Relaxed structures from a DFT study of these cases:
- a 2-atom Ru cluster on bare Si0.5Ge0.5(100), with buckled dimers (p(2×2))
- a single Ru adatom on bare Si0.5Ge0.5(100), with buckled dimers (p(2×2))
- a 3-atom Ru cluster on bare Si0.5Ge0.5(100), with buckled dimers (p(2×2))

They can include metastable forms and reference structures, such as a clean host or a free molecule. Learned potentials proposed many of the starting structures, and made any amorphous part.

A slab (Ge28H16RuSi28), relaxed in r2SCAN+rVV10 with the first 32 atoms held:
73
Lattice="11.0667 0 0 0 11.0667 0 0 0 28" pbc="T T F"
H 3.598 0.842 2.015
H 9.121 0.841 2.006
H 4.704 1.916 2.021
H 10.257 1.954 2.036
H 0.807 3.582 2.037
H 6.372 3.599 2.017
H 1.93 4.685 2.029
H 7.483 4.721 2.046
H 9.133 6.326 2.044
H 3.584 6.371 2
H 4.724 7.488 2.036
H 10.237 7.505 2.044
H 0.831 9.102 2.049
H 6.342 9.119 2.042
H 1.928 10.234 2.017
H 7.467 10.225 2.018
Ge 2.767 0 2.959
Ge 8.3 0 2.959
Si 0 2.767 2.959
Ge 5.533 2.767 2.959
Ge 2.767 5.533 2.959
Si 8.3 5.533 2.959
Si 0 8.3 2.959
Si 5.533 8.3 2.959
Si 1.383 1.383 4.343
Ge 6.917 1.383 4.343
Si 4.15 4.15 4.343
Ge 9.683 4.15 4.343
Si 1.383 6.917 4.343
Si 6.917 6.917 4.343
Ge 4.15 9.683 4.343
Ge 9.683 9.683 4.343
Si 2.706 2.835 5.681
Si 0.035 5.536 5.705
Ge 5.556 5.49 5.726
Ge 2.763 8.259 5.73
Si 8.266 8.312 5.684
Si 5.561 11.05 5.706
Ge 11.052 0.053 5.783
Ge 8.337 2.725 5.809
Ge 4.101 1.382 6.943
Ge 9.652 6.915 7.006
Si 1.392 9.673 7.032
Si 6.936 4.123 7.115
Si 1.352 4.183 7.146
Ge 4.198 6.904 7.178
Ge 6.944 9.698 7.152
Si 9.706 1.401 7.29
Si 2.805 11.017 8.288
Ge 5.49 2.715 8.428
Si 8.293 5.525 8.399
Ge 11.017 8.373 8.416
Si 5.623 8.254 8.539
Si 0.046 2.82 8.597
Ge 2.685 5.614 8.622
Ge 8.289 0.026 8.738
Si 1.41 1.215 9.658
Si 4.136 9.636 9.69
Ge 4.163 4.185 9.937
Si 7.09 6.957 9.875
Ge 9.602 4.178 9.957
Si 9.664 9.545 10.009
Ge 6.751 1.45 10.132
Ge 1.381 7.17 10.074
Si 6.294 4.931 10.663
Si 10.329 6.323 10.721
Si 4.673 0.422 10.956
Si 0.443 10.641 10.95
Ge 2.566 8.998 11.416
Ge 8.653 7.901 11.53
Ge 3.034 2.723 11.572
Ge 7.829 3.27 11.554
Ru 2.442 0.536 11.713

A slab (Ge28H16RuSi28), relaxed in r2SCAN+rVV10 with the first 32 atoms held:
73
Lattice="11.0667 0 0 0 11.0667 0 0 0 28" pbc="T T F"
H 3.598 0.842 2.015
H 9.121 0.841 2.006
H 4.704 1.916 2.021
H 10.257 1.954 2.036
H 0.807 3.582 2.037
H 6.372 3.599 2.017
H 1.93 4.685 2.029
H 7.483 4.721 2.046
H 9.133 6.326 2.044
H 3.584 6.371 2
H 4.724 7.488 2.036
H 10.237 7.505 2.044
H 0.831 9.102 2.049
H 6.342 9.119 2.042
H 1.928 10.234 2.017
H 7.467 10.225 2.018
Ge 2.767 0 2.959
Ge 8.3 0 2.959
Si 0 2.767 2.959
Ge 5.533 2.767 2.959
Ge 2.767 5.533 2.959
Si 8.3 5.533 2.959
Si 0 8.3 2.959
Si 5.533 8.3 2.959
Si 1.383 1.383 4.343
Ge 6.917 1.383 4.343
Si 4.15 4.15 4.343
Ge 9.683 4.15 4.343
Si 1.383 6.917 4.343
Si 6.917 6.917 4.343
Ge 4.15 9.683 4.343
Ge 9.683 9.683 4.343
Si 5.533 0.004 5.716
Si 2.737 2.816 5.669
Si 0.063 5.517 5.693
Ge 5.518 5.54 5.743
Si 8.235 8.334 5.696
Ge 0.021 0.002 5.766
Ge 8.344 2.724 5.778
Ge 2.756 8.259 5.764
Ge 9.65 6.899 6.94
Ge 4.105 1.4 7.007
Si 6.931 4.134 7.04
Si 1.407 4.156 7.114
Si 1.396 9.66 7.111
Si 9.748 1.38 7.187
Ge 6.889 9.728 7.186
Ge 4.155 6.922 7.284
Si 8.318 5.508 8.289
Ge 5.499 2.823 8.424
Ge 11.001 8.268 8.428
Si 2.781 11.036 8.4
Si 0.131 2.704 8.472
Ge 8.304 0.116 8.655
Ge 2.669 5.524 8.711
Si 5.547 8.365 8.66
Ge 9.693 4.085 9.69
Si 6.952 6.785 9.684
Si 1.554 1.394 9.857
Si 4.044 9.714 9.933
Si 9.714 9.704 9.909
Ge 6.921 1.627 10.094
Ge 4.086 4 10.051
Ge 1.199 6.992 10.125
Si 0.74 10.439 10.624
Si 4.802 0.72 10.707
Si 5.983 5.149 10.972
Si 10.198 5.989 10.987
Ge 8.062 3.49 11.459
Ge 8.567 8.304 11.524
Ge 2.321 8.82 11.503
Ge 3.106 2.26 11.573
Ru 7.981 6.114 11.746

A slab (Ge28H16RuSi28), relaxed in r2SCAN+rVV10 with the first 32 atoms held:
73
Lattice="11.0667 0 0 0 11.0667 0 0 0 28" pbc="T T F"
H 3.598 0.842 2.015
H 9.121 0.841 2.006
H 4.704 1.916 2.021
H 10.257 1.954 2.036
H 0.807 3.582 2.037
H 6.372 3.599 2.017
H 1.93 4.685 2.029
H 7.483 4.721 2.046
H 9.133 6.326 2.044
H 3.584 6.371 2
H 4.724 7.488 2.036
H 10.237 7.505 2.044
H 0.831 9.102 2.049
H 6.342 9.119 2.042
H 1.928 10.234 2.017
H 7.467 10.225 2.018
Ge 2.767 0 2.959
Ge 8.3 0 2.959
Si 0 2.767 2.959
Ge 5.533 2.767 2.959
Ge 2.767 5.533 2.959
Si 8.3 5.533 2.959
Si 0 8.3 2.959
Si 5.533 8.3 2.959
Si 1.383 1.383 4.343
Ge 6.917 1.383 4.343
Si 4.15 4.15 4.343
Ge 9.683 4.15 4.343
Si 1.383 6.917 4.343
Si 6.917 6.917 4.343
Ge 4.15 9.683 4.343
Ge 9.683 9.683 4.343
Si 2.716 2.822 5.658
Ge 5.548 5.511 5.725
Si 0.031 5.554 5.704
Ge 2.779 8.243 5.749
Si 8.254 8.315 5.71
Si 5.561 11.043 5.733
Ge 11.052 0.045 5.755
Ge 8.327 2.727 5.783
Ge 4.132 1.427 6.959
Ge 9.673 6.941 7.04
Si 1.428 9.714 7.008
Si 1.335 4.141 7.081
Si 6.958 4.154 7.078
Si 9.678 1.37 7.222
Ge 4.179 6.862 7.242
Ge 6.909 9.664 7.223
Si 2.744 0.042 8.287
Ge 5.586 2.738 8.423
Si 8.274 5.564 8.401
Ge 0.055 8.389 8.415
Si 11.031 2.817 8.48
Ge 2.763 5.359 8.614
Si 5.525 8.258 8.667
Ge 8.388 11.02 8.733
Si 1.408 1.415 9.678
Si 4.127 9.856 9.685
Ge 9.54 4.108 9.897
Ge 1.34 6.868 9.904
Si 7.026 6.898 9.933
Ge 6.945 1.496 10.042
Ge 4.123 3.892 10.095
Si 9.852 9.582 10.079
Si 6.232 4.82 10.712
Si 10.275 6.199 10.675
Si 0.796 10.616 10.915
Si 5.021 0.436 11.017
Ge 2.932 2.069 11.445
Ge 8.726 7.863 11.496
Ge 2.495 8.301 11.538
Ge 7.89 3.235 11.592
Ru 3.014 10.496 11.709

A slab (Ge28H16RuSi28), relaxed in r2SCAN+rVV10 with the first 32 atoms held:
73
Lattice="11.0667 0 0 0 11.0667 0 0 0 28" pbc="T T F"
H 3.598 0.842 2.015
H 9.121 0.841 2.006
H 4.704 1.916 2.021
H 10.257 1.954 2.036
H 0.807 3.582 2.037
H 6.372 3.599 2.017
H 1.93 4.685 2.029
H 7.483 4.721 2.046
H 9.133 6.326 2.044
H 3.584 6.371 2
H 4.724 7.488 2.036
H 10.237 7.505 2.044
H 0.831 9.102 2.049
H 6.342 9.119 2.042
H 1.928 10.234 2.017
H 7.467 10.225 2.018
Ge 2.767 0 2.959
Ge 8.3 0 2.959
Si 0 2.767 2.959
Ge 5.533 2.767 2.959
Ge 2.767 5.533 2.959
Si 8.3 5.533 2.959
Si 0 8.3 2.959
Si 5.533 8.3 2.959
Si 1.383 1.383 4.343
Ge 6.917 1.383 4.343
Si 4.15 4.15 4.343
Ge 9.683 4.15 4.343
Si 1.383 6.917 4.343
Si 6.917 6.917 4.343
Ge 4.15 9.683 4.343
Ge 9.683 9.683 4.343
Si 2.706 2.836 5.679
Si 0.04 5.531 5.701
Ge 5.55 5.497 5.721
Ge 2.76 8.262 5.727
Si 8.268 8.315 5.681
Si 5.559 11.052 5.703
Ge 11.047 0.052 5.778
Ge 8.332 2.726 5.808
Ge 4.099 1.382 6.945
Ge 9.655 6.911 6.998
Si 1.387 9.672 7.03
Si 6.922 4.124 7.112
Ge 6.946 9.703 7.15
Si 1.354 4.18 7.151
Ge 4.191 6.906 7.179
Si 9.706 1.402 7.289
Si 2.808 11.002 8.288
Ge 5.481 2.723 8.426
Si 8.29 5.524 8.377
Ge 11.005 8.376 8.411
Si 5.62 8.264 8.533
Si 0.057 2.801 8.6
Ge 2.677 5.626 8.626
Ge 8.285 0.031 8.742
Si 1.382 1.152 9.662
Si 4.159 9.664 9.702
Si 7.083 6.939 9.846
Ge 4.131 4.168 9.944
Ge 9.612 4.203 9.919
Si 9.656 9.54 10.013
Ge 6.756 1.479 10.131
Ge 1.392 7.203 10.078
Si 6.28 4.915 10.642
Si 10.337 6.354 10.706
Si 4.673 0.465 10.959
Si 0.414 10.615 11.036
Ge 2.573 9.009 11.43
Ge 7.844 3.307 11.532
Ge 8.64 7.881 11.519
Ge 3.045 2.716 11.607
Ru 2.425 0.532 11.703

A slab (Ge28H16RuSi28), relaxed in r2SCAN+rVV10 with the first 32 atoms held:
73
Lattice="11.0667 0 0 0 11.0667 0 0 0 28" pbc="T T F"
H 3.598 0.842 2.015
H 9.121 0.841 2.006
H 4.704 1.916 2.021
H 10.257 1.954 2.036
H 0.807 3.582 2.037
H 6.372 3.599 2.017
H 1.93 4.685 2.029
H 7.483 4.721 2.046
H 9.133 6.326 2.044
H 3.584 6.371 2
H 4.724 7.488 2.036
H 10.237 7.505 2.044
H 0.831 9.102 2.049
H 6.342 9.119 2.042
H 1.928 10.234 2.017
H 7.467 10.225 2.018
Ge 2.767 0 2.959
Ge 8.3 0 2.959
Si 0 2.767 2.959
Ge 5.533 2.767 2.959
Ge 2.767 5.533 2.959
Si 8.3 5.533 2.959
Si 0 8.3 2.959
Si 5.533 8.3 2.959
Si 1.383 1.383 4.343
Ge 6.917 1.383 4.343
Si 4.15 4.15 4.343
Ge 9.683 4.15 4.343
Si 1.383 6.917 4.343
Si 6.917 6.917 4.343
Ge 4.15 9.683 4.343
Ge 9.683 9.683 4.343
Si 5.539 0.001 5.713
Si 2.737 2.819 5.666
Si 0.059 5.517 5.689
Ge 5.517 5.54 5.738
Si 8.238 8.334 5.694
Ge 0.012 0.008 5.76
Ge 8.339 2.723 5.775
Ge 2.753 8.265 5.762
Ge 9.647 6.897 6.944
Ge 4.107 1.396 6.999
Si 6.925 4.133 7.037
Si 1.408 4.162 7.112
Si 1.383 9.661 7.107
Si 9.743 1.382 7.19
Ge 6.893 9.727 7.19
Ge 4.156 6.926 7.282
Si 8.316 5.494 8.29
Ge 5.491 2.824 8.42
Ge 10.99 8.277 8.425
Si 2.778 11.034 8.375
Si 0.13 2.713 8.464
Ge 8.298 0.123 8.662
Ge 2.664 5.538 8.714
Si 5.558 8.352 8.667
Ge 9.718 4.111 9.701
Si 6.917 6.718 9.691
Si 1.547 1.375 9.826
Si 4.055 9.746 9.898
Si 9.682 9.684 9.918
Ge 4.077 3.996 10.047
Ge 6.934 1.662 10.102
Ge 1.204 7.024 10.123
Si 0.726 10.42 10.604
Si 4.81 0.759 10.694
Si 10.195 6.034 10.985
Si 5.95 5.122 11.068
Ge 8.07 3.505 11.476
Ge 2.336 8.859 11.478
Ge 3.091 2.242 11.56
Ge 8.575 8.301 11.562
Ru 7.962 6.112 11.735

A slab (Ge28H16RuSi28), relaxed in PBEsol with the first 32 atoms held:
73
Lattice="11.0667 0 0 0 11.0667 0 0 0 28" pbc="T T F"
H 3.598 0.842 2.015
H 9.121 0.841 2.006
H 4.704 1.916 2.021
H 10.257 1.954 2.036
H 0.807 3.582 2.037
H 6.372 3.599 2.017
H 1.93 4.685 2.029
H 7.483 4.721 2.046
H 9.133 6.326 2.044
H 3.584 6.371 2
H 4.724 7.488 2.036
H 10.237 7.505 2.044
H 0.831 9.102 2.049
H 6.342 9.119 2.042
H 1.928 10.234 2.017
H 7.467 10.225 2.018
Ge 2.767 0 2.959
Ge 8.3 0 2.959
Si 0 2.767 2.959
Ge 5.533 2.767 2.959
Ge 2.767 5.533 2.959
Si 8.3 5.533 2.959
Si 0 8.3 2.959
Si 5.533 8.3 2.959
Si 1.383 1.383 4.343
Ge 6.917 1.383 4.343
Si 4.15 4.15 4.343
Ge 9.683 4.15 4.343
Si 1.383 6.917 4.343
Si 6.917 6.917 4.343
Ge 4.15 9.683 4.343
Ge 9.683 9.683 4.343
Si 2.702 2.842 5.676
Si 0.041 5.532 5.697
Ge 5.556 5.49 5.723
Ge 2.76 8.257 5.73
Si 8.264 8.32 5.675
Si 5.558 11.052 5.702
Ge 11.049 0.05 5.784
Ge 8.332 2.727 5.817
Ge 4.077 1.367 6.941
Ge 9.633 6.895 6.988
Si 1.369 9.646 7.038
Si 6.902 4.106 7.131
Si 1.357 4.188 7.147
Ge 6.954 9.714 7.146
Ge 4.2 6.904 7.178
Si 9.712 1.403 7.293
Si 2.792 10.981 8.287
Ge 5.452 2.703 8.443
Si 8.276 5.515 8.378
Ge 10.979 8.349 8.43
Si 5.636 8.266 8.522
Si 0.061 2.813 8.589
Ge 2.672 5.645 8.628
Ge 8.29 0.041 8.748
Si 1.371 1.155 9.643
Si 4.186 9.682 9.684
Si 7.114 6.975 9.841
Ge 4.14 4.195 9.949
Ge 9.632 4.228 9.904
Si 9.639 9.534 10.021
Ge 1.437 7.242 10.117
Ge 6.781 1.498 10.151
Si 6.32 4.927 10.574
Si 10.347 6.414 10.638
Si 4.662 0.523 10.914
Si 0.431 10.583 11.012
Ge 2.618 9.067 11.445
Ge 7.872 3.344 11.537
Ge 3.045 2.745 11.612
Ge 8.643 7.885 11.556
Ru 2.424 0.554 11.665

A slab (Ge28H16RuSi28), relaxed in rev-vdW-DF2 with the first 32 atoms held:
73
Lattice="11.0667 0 0 0 11.0667 0 0 0 28" pbc="T T F"
H 3.598 0.842 2.015
H 9.121 0.841 2.006
H 4.704 1.916 2.021
H 10.257 1.954 2.036
H 0.807 3.582 2.037
H 6.372 3.599 2.017
H 1.93 4.685 2.029
H 7.483 4.721 2.046
H 9.133 6.326 2.044
H 3.584 6.371 2
H 4.724 7.488 2.036
H 10.237 7.505 2.044
H 0.831 9.102 2.049
H 6.342 9.119 2.042
H 1.928 10.234 2.017
H 7.467 10.225 2.018
Ge 2.767 0 2.959
Ge 8.3 0 2.959
Si 0 2.767 2.959
Ge 5.533 2.767 2.959
Ge 2.767 5.533 2.959
Si 8.3 5.533 2.959
Si 0 8.3 2.959
Si 5.533 8.3 2.959
Si 1.383 1.383 4.343
Ge 6.917 1.383 4.343
Si 4.15 4.15 4.343
Ge 9.683 4.15 4.343
Si 1.383 6.917 4.343
Si 6.917 6.917 4.343
Ge 4.15 9.683 4.343
Ge 9.683 9.683 4.343
Si 2.705 2.836 5.695
Si 0.046 5.531 5.717
Ge 5.558 5.491 5.741
Ge 2.756 8.26 5.75
Si 8.267 8.309 5.698
Si 5.553 11.055 5.728
Ge 11.049 0.056 5.806
Ge 8.334 2.729 5.842
Ge 4.085 1.378 7
Ge 9.655 6.902 7.039
Si 1.383 9.666 7.074
Si 6.915 4.122 7.167
Si 1.356 4.177 7.176
Ge 4.198 6.906 7.217
Ge 6.95 9.707 7.18
Si 9.713 1.409 7.338
Si 8.293 5.514 8.438
Si 2.796 10.979 8.364
Ge 5.473 2.726 8.51
Ge 10.999 8.376 8.484
Si 5.631 8.265 8.584
Si 0.08 2.799 8.652
Ge 2.663 5.64 8.678
Ge 8.277 0.049 8.803
Si 1.378 1.139 9.75
Si 4.177 9.658 9.773
Si 7.097 6.949 9.906
Ge 4.115 4.192 10.044
Ge 9.624 4.193 9.999
Si 9.649 9.561 10.085
Ge 6.757 1.493 10.248
Ge 1.416 7.227 10.19
Si 6.287 4.931 10.741
Si 10.336 6.372 10.781
Si 4.643 0.476 11.051
Si 0.381 10.637 11.183
Ge 8.62 7.909 11.642
Ge 2.629 9.041 11.586
Ge 7.873 3.319 11.705
Ru 2.411 0.58 11.82
Ge 3.008 2.797 11.798

A slab (Ge28H16Ru2Si28), relaxed in r2SCAN+rVV10 with the first 32 atoms held:
74
Lattice="11.0667 0 0 0 11.0667 0 0 0 28" pbc="T T F"
H 3.598 0.842 2.015
H 9.121 0.841 2.006
H 4.704 1.916 2.021
H 10.257 1.954 2.036
H 0.807 3.582 2.037
H 6.372 3.599 2.017
H 1.93 4.685 2.029
H 7.483 4.721 2.046
H 9.133 6.326 2.044
H 3.584 6.371 2
H 4.724 7.488 2.036
H 10.237 7.505 2.044
H 0.831 9.102 2.049
H 6.342 9.119 2.042
H 1.928 10.234 2.017
H 7.467 10.225 2.018
Ge 2.767 0 2.959
Ge 8.3 0 2.959
Si 0 2.767 2.959
Ge 5.533 2.767 2.959
Ge 2.767 5.533 2.959
Si 8.3 5.533 2.959
Si 0 8.3 2.959
Si 5.533 8.3 2.959
Si 1.383 1.383 4.343
Ge 6.917 1.383 4.343
Si 4.15 4.15 4.343
Ge 9.683 4.15 4.343
Si 1.383 6.917 4.343
Si 6.917 6.917 4.343
Ge 4.15 9.683 4.343
Ge 9.683 9.683 4.343
Ge 11.037 0.048 5.746
Si 2.72 2.823 5.652
Ge 5.546 5.506 5.718
Si 0.028 5.554 5.725
Ge 2.784 8.236 5.74
Si 8.275 8.306 5.699
Si 5.584 11.028 5.729
Ge 8.302 2.754 5.813
Ge 4.183 1.456 6.938
Si 1.364 9.656 6.986
Si 1.361 4.144 7.094
Si 6.911 4.172 7.142
Ge 9.667 6.951 7.076
Si 9.659 1.361 7.228
Ge 4.18 6.846 7.242
Ge 6.987 9.676 7.221
Si 2.649 0.122 8.129
Ge 5.587 2.693 8.507
Si 10.991 2.848 8.455
Si 8.202 5.64 8.459
Ge 0.074 8.349 8.494
Ge 2.769 5.359 8.647
Si 5.661 8.182 8.571
Ge 8.447 11.016 8.8
Si 1.33 1.409 9.655
Si 3.784 9.994 9.709
Ge 9.516 4.166 9.909
Ge 1.437 6.901 9.999
Ge 6.89 1.366 10.123
Ge 4.184 3.954 10.174
Si 7.072 6.953 10.194
Si 9.955 9.594 10.174
Si 10.381 6.214 10.726
Ru 5.208 8.625 10.749
Si 6.358 4.763 10.806
Ge 3.208 1.771 11.096
Si 0.967 10.617 11.06
Si 5.633 10.785 11.443
Ge 7.952 3.12 11.61
Ge 8.886 7.871 11.643
Ge 3.027 8.028 11.554
Ru 3.213 10.495 11.785

A slab (Ge28H16Ru2Si28), relaxed in r2SCAN+rVV10 with the first 32 atoms held:
74
Lattice="11.0667 0 0 0 11.0667 0 0 0 28" pbc="T T F"
H 3.598 0.842 2.015
H 9.121 0.841 2.006
H 4.704 1.916 2.021
H 10.257 1.954 2.036
H 0.807 3.582 2.037
H 6.372 3.599 2.017
H 1.93 4.685 2.029
H 7.483 4.721 2.046
H 9.133 6.326 2.044
H 3.584 6.371 2
H 4.724 7.488 2.036
H 10.237 7.505 2.044
H 0.831 9.102 2.049
H 6.342 9.119 2.042
H 1.928 10.234 2.017
H 7.467 10.225 2.018
Ge 2.767 0 2.959
Ge 8.3 0 2.959
Si 0 2.767 2.959
Ge 5.533 2.767 2.959
Ge 2.767 5.533 2.959
Si 8.3 5.533 2.959
Si 0 8.3 2.959
Si 5.533 8.3 2.959
Si 1.383 1.383 4.343
Ge 6.917 1.383 4.343
Si 4.15 4.15 4.343
Ge 9.683 4.15 4.343
Si 1.383 6.917 4.343
Si 6.917 6.917 4.343
Ge 4.15 9.683 4.343
Ge 9.683 9.683 4.343
Si 2.699 2.842 5.673
Si 0.036 5.54 5.703
Ge 5.553 5.494 5.743
Ge 2.76 8.255 5.724
Si 8.287 8.292 5.709
Si 5.574 11.048 5.696
Ge 11.03 0.067 5.78
Ge 8.314 2.738 5.795
Ge 4.172 1.453 6.917
Si 1.348 9.65 7.012
Si 6.929 4.111 7.144
Si 1.35 4.196 7.143
Ge 9.693 6.905 7.065
Ge 4.168 6.896 7.195
Ge 6.964 9.707 7.153
Si 9.635 1.397 7.286
Si 2.924 10.924 8.121
Si 8.334 5.468 8.438
Ge 5.475 2.755 8.514
Si 10.996 2.88 8.52
Si 5.665 8.22 8.508
Ge 11.017 8.421 8.502
Ge 2.678 5.601 8.65
Ge 8.227 0.044 8.79
Si 1.79 1.046 9.696
Si 4.22 9.634 9.666
Si 7.101 6.903 9.887
Ge 4.064 4.143 10.035
Ge 1.325 7.098 10.148
Si 9.696 9.668 10.078
Ge 6.658 1.444 10.233
Ge 9.521 4.136 10.184
Ru 0.331 2.379 10.711
Si 6.176 4.927 10.708
Si 10.213 6.374 10.803
Si 4.522 0.393 11.101
Ge 2.326 9.245 11.077
Si 10.948 0.205 11.355
Ge 8.598 7.999 11.535
Ge 2.472 2.99 11.592
Ge 7.661 3.288 11.7
Ru 2.275 0.51 11.787

A slab (Ge28H16Ru2Si28, net moment 2 μB), relaxed in r2SCAN+rVV10 with the first 32 atoms held:
74
Lattice="11.0667 0 0 0 11.0667 0 0 0 28" pbc="T T F"
H 3.598 0.842 2.015
H 9.121 0.841 2.006
H 4.704 1.916 2.021
H 10.257 1.954 2.036
H 0.807 3.582 2.037
H 6.372 3.599 2.017
H 1.93 4.685 2.029
H 7.483 4.721 2.046
H 9.133 6.326 2.044
H 3.584 6.371 2
H 4.724 7.488 2.036
H 10.237 7.505 2.044
H 0.831 9.102 2.049
H 6.342 9.119 2.042
H 1.928 10.234 2.017
H 7.467 10.225 2.018
Ge 2.767 0 2.959
Ge 8.3 0 2.959
Si 0 2.767 2.959
Ge 5.533 2.767 2.959
Ge 2.767 5.533 2.959
Si 8.3 5.533 2.959
Si 0 8.3 2.959
Si 5.533 8.3 2.959
Si 1.383 1.383 4.343
Ge 6.917 1.383 4.343
Si 4.15 4.15 4.343
Ge 9.683 4.15 4.343
Si 1.383 6.917 4.343
Si 6.917 6.917 4.343
Ge 4.15 9.683 4.343
Ge 9.683 9.683 4.343
Si 2.713 2.798 5.704
Ge 5.55 5.496 5.717
Si 0.028 5.574 5.675
Si 8.279 8.301 5.679
Si 5.51 11.064 5.728
Ge 0.022 0.04 5.803
Ge 8.294 2.746 5.762
Ge 2.742 8.308 5.76
Ge 9.668 6.91 7.037
Ge 4.033 1.317 7.103
Si 6.922 4.117 7.114
Si 1.354 4.228 7.065
Ge 6.935 9.692 7.094
Si 9.627 1.381 7.177
Ge 4.176 6.898 7.153
Si 1.462 9.742 7.187
Ge 5.455 2.765 8.441
Si 10.988 2.885 8.35
Si 8.409 5.386 8.414
Si 5.824 8.053 8.434
Ge 10.998 8.424 8.444
Ge 8.213 0.061 8.649
Ge 2.676 5.6 8.59
Si 3.083 10.709 8.667
Si 1.554 1.503 9.084
Si 7.225 6.826 9.849
Si 4.547 9.279 9.851
Si 9.584 9.658 9.944
Ge 4.093 4.183 9.976
Ge 1.315 7.094 10.044
Ge 6.735 1.471 10.084
Ge 9.575 4.236 10.226
Ru 0.151 2.47 10.673
Si 6.244 4.893 10.695
Si 0.039 0.145 10.823
Si 4.738 0.29 10.834
Ru 2.335 0.46 10.903
Si 10.248 6.455 10.86
Ge 2.502 9.033 11.062
Ge 2.486 2.84 11.35
Ge 8.568 8.064 11.526
Ge 7.706 3.216 11.673

A slab (Ge28H16Ru2Si28), relaxed in r2SCAN+rVV10 with the first 32 atoms held:
74
Lattice="11.0667 0 0 0 11.0667 0 0 0 28" pbc="T T F"
H 3.598 0.842 2.015
H 9.121 0.841 2.006
H 4.704 1.916 2.021
H 10.257 1.954 2.036
H 0.807 3.582 2.037
H 6.372 3.599 2.017
H 1.93 4.685 2.029
H 7.483 4.721 2.046
H 9.133 6.326 2.044
H 3.584 6.371 2
H 4.724 7.488 2.036
H 10.237 7.505 2.044
H 0.831 9.102 2.049
H 6.342 9.119 2.042
H 1.928 10.234 2.017
H 7.467 10.225 2.018
Ge 2.767 0 2.959
Ge 8.3 0 2.959
Si 0 2.767 2.959
Ge 5.533 2.767 2.959
Ge 2.767 5.533 2.959
Si 8.3 5.533 2.959
Si 0 8.3 2.959
Si 5.533 8.3 2.959
Si 1.383 1.383 4.343
Ge 6.917 1.383 4.343
Si 4.15 4.15 4.343
Ge 9.683 4.15 4.343
Si 1.383 6.917 4.343
Si 6.917 6.917 4.343
Ge 4.15 9.683 4.343
Ge 9.683 9.683 4.343
Si 5.533 0.009 5.709
Si 2.753 2.797 5.695
Si 0.077 5.508 5.68
Ge 5.495 5.559 5.732
Ge 2.728 8.281 5.746
Si 8.236 8.336 5.678
Ge 0.021 0.002 5.783
Ge 8.343 2.719 5.767
Ge 9.714 6.958 6.912
Si 6.894 4.121 7.003
Ge 4.132 1.375 7.071
Si 1.414 4.157 7.124
Si 9.724 1.375 7.201
Si 1.396 9.651 7.154
Ge 6.894 9.734 7.169
Ge 4.071 6.917 7.27
Si 8.429 5.41 8.132
Si 0.159 2.67 8.455
Ge 5.498 2.88 8.474
Ge 10.982 8.302 8.499
Si 2.839 10.959 8.476
Si 5.416 8.432 8.559
Ge 8.281 0.116 8.673
Ge 2.604 5.543 8.759
Ge 9.762 4.083 9.697
Si 7.304 6.617 9.704
Si 1.58 1.367 9.884
Si 9.634 9.69 9.97
Ge 6.826 1.573 10.137
Ge 4.169 4.167 10.085
Ge 1.103 6.996 10.217
Si 3.988 9.642 10.207
Ru 5.88 8.008 10.738
Si 0.637 10.456 10.685
Si 4.651 0.77 10.777
Ge 7.783 3.763 11.104
Si 10.067 5.988 11.109
Si 5.436 5.823 11.387
Ge 8.098 8.573 11.54
Ge 3.067 2.411 11.568
Ge 2.145 8.828 11.656
Ru 7.836 6.118 11.797

A slab (Ge28H16Ru2Si28), relaxed in PBEsol with the first 32 atoms held:
74
Lattice="11.0667 0 0 0 11.0667 0 0 0 28" pbc="T T F"
H 3.598 0.842 2.015
H 9.121 0.841 2.006
H 4.704 1.916 2.021
H 10.257 1.954 2.036
H 0.807 3.582 2.037
H 6.372 3.599 2.017
H 1.93 4.685 2.029
H 7.483 4.721 2.046
H 9.133 6.326 2.044
H 3.584 6.371 2
H 4.724 7.488 2.036
H 10.237 7.505 2.044
H 0.831 9.102 2.049
H 6.342 9.119 2.042
H 1.928 10.234 2.017
H 7.467 10.225 2.018
Ge 2.767 0 2.959
Ge 8.3 0 2.959
Si 0 2.767 2.959
Ge 5.533 2.767 2.959
Ge 2.767 5.533 2.959
Si 8.3 5.533 2.959
Si 0 8.3 2.959
Si 5.533 8.3 2.959
Si 1.383 1.383 4.343
Ge 6.917 1.383 4.343
Si 4.15 4.15 4.343
Ge 9.683 4.15 4.343
Si 1.383 6.917 4.343
Si 6.917 6.917 4.343
Ge 4.15 9.683 4.343
Ge 9.683 9.683 4.343
Si 5.532 0.009 5.708
Si 2.753 2.794 5.693
Si 0.083 5.504 5.674
Ge 5.492 5.562 5.734
Ge 2.721 8.287 5.749
Si 8.232 8.338 5.674
Ge 0.023 0.003 5.788
Ge 8.341 2.724 5.775
Ge 9.72 6.961 6.897
Si 6.886 4.127 7.014
Ge 4.127 1.369 7.078
Si 1.415 4.157 7.118
Si 9.722 1.376 7.203
Si 1.389 9.652 7.17
Ge 6.897 9.736 7.17
Ge 4.059 6.912 7.271
Si 8.441 5.413 8.128
Si 0.166 2.665 8.447
Ge 5.495 2.876 8.485
Ge 10.966 8.302 8.503
Si 5.396 8.444 8.544
Si 2.854 10.937 8.492
Ge 8.269 0.13 8.675
Ge 2.586 5.547 8.763
Ge 9.759 4.073 9.708
Si 7.316 6.665 9.671
Si 1.602 1.382 9.88
Si 9.628 9.707 9.971
Ge 4.156 4.167 10.086
Ge 6.803 1.56 10.164
Ge 1.079 6.992 10.226
Si 3.978 9.61 10.231
Si 0.67 10.442 10.629
Si 4.596 0.769 10.723
Ru 5.865 8.028 10.731
Ge 7.692 3.832 11.029
Si 10.034 6.002 11.104
Si 5.46 5.824 11.352
Ge 8.081 8.597 11.544
Ge 3.055 2.419 11.596
Ge 2.128 8.813 11.674
Ru 7.822 6.164 11.785
